Relaxed point defects in GaIr3Mo3 (P63/m)

Each is one defect in a periodic cell, named by the atoms that it adds and removes. Nearby atoms may have rearranged, and its site needn't be the most stable one. Unless it was free, the lattice is the bulk crystal's, which may come from another functional.

One interstitial H atom (Ga6HIr18Mo18), relaxed in r2SCAN+rVV10 with the lattice free:
43
Lattice="7.3285 -0.0003 4.4134 -3.6628 -6.3458 -8.8289 -3.6609 6.3502 -8.8329" pbc="T T T"
Mo -4.255 -0.673 -14.353
Mo -3.107 0.663 -12.159
Ga -3.698 -2.121 -12.138
Ir -1.05 -1.182 -12.147
H -4.372 3.719 -11.234
Mo -2.146 -2.346 -9.942
Ir 0.492 -1.494 -9.943
Ir -1.562 0.298 -9.941
Ir 1.014 1.181 -9.946
Ga -3.664 2.054 -9.926
Mo -0.983 3.012 -9.949
Ir -3.158 4.879 -9.923
Mo -1.561 -4.006 -7.732
Mo 0.942 -3.026 -7.737
Ir -1.049 -1.189 -7.735
Ir 1.523 -0.311 -7.736
Mo -3.112 0.659 -7.723
Ir -0.53 1.488 -7.735
Mo 2.105 2.302 -7.742
Mo -2.728 3.324 -7.737
Ga -0.026 4.221 -7.736
Ir -2.136 6.04 -7.733
Ir 2.098 -6.04 -5.522
Ga -0.019 -4.231 -5.525
Mo 2.682 -3.339 -5.521
Mo -2.151 -2.346 -5.534
Ir 0.494 -1.492 -5.534
Mo 3.072 -0.684 -5.524
Ir -1.563 0.302 -5.537
Ir 1.016 1.18 -5.529
Mo -0.991 3.008 -5.522
Mo 1.487 4.01 -5.495
Ir 3.136 -4.868 -3.316
Mo 0.987 -3.03 -3.326
Ga 3.656 -2.119 -3.32
Ir -1.061 -1.151 -3.347
Ir 1.533 -0.302 -3.32
Ir -0.532 1.48 -3.318
Mo 2.1 2.347 -3.32
Mo 3.077 -0.677 -1.11
Ir 1.014 1.181 -1.112
Ga 3.638 2.112 -1.113
Mo 4.209 0.67 1.094
